Relaxed structures from a DFT study of the gas-phase protolysis Rh(CH2CHCH2)3 + (CH3)2NNH2 → Rh(CH3N(CH3)NH)(CH2CHCH2)2 + CH3CHCH2

They can include metastable forms and fragments. Learned potentials proposed many of the starting structures.

A free molecule (8 C, 17 H, 2 N and 1 Rh atoms, singlet), relaxed in ωB97X-D3(BJ):
28
pbc="F F F"
Rh -0.51 0.051 -0.176
C -0.079 1.952 -1.143
H 0.92 2.281 -0.84
H -0.315 2.115 -2.199
C -1.135 2.069 -0.192
H -2.167 2.198 -0.537
C -0.892 1.718 1.156
H -1.728 1.686 1.86
H 0.086 1.932 1.602
C -1.538 -1.618 0.82
H -1.083 -2.498 0.355
H -1.652 -1.646 1.908
C -2.426 -0.817 0.07
H -3.136 -0.163 0.59
C -2.178 -0.613 -1.317
H -2.79 0.114 -1.858
H -1.795 -1.443 -1.92
C 1.805 -1.404 1.258
H 0.962 -2.071 1.453
H 1.974 -0.762 2.135
H 2.711 -2.003 1.057
N 1.485 -0.561 0.101
C 2.633 0.258 -0.289
H 3.514 -0.382 -0.469
H 2.866 0.973 0.515
H 2.391 0.815 -1.201
N 0.857 -1.282 -0.934
H 1.221 -0.898 -1.804
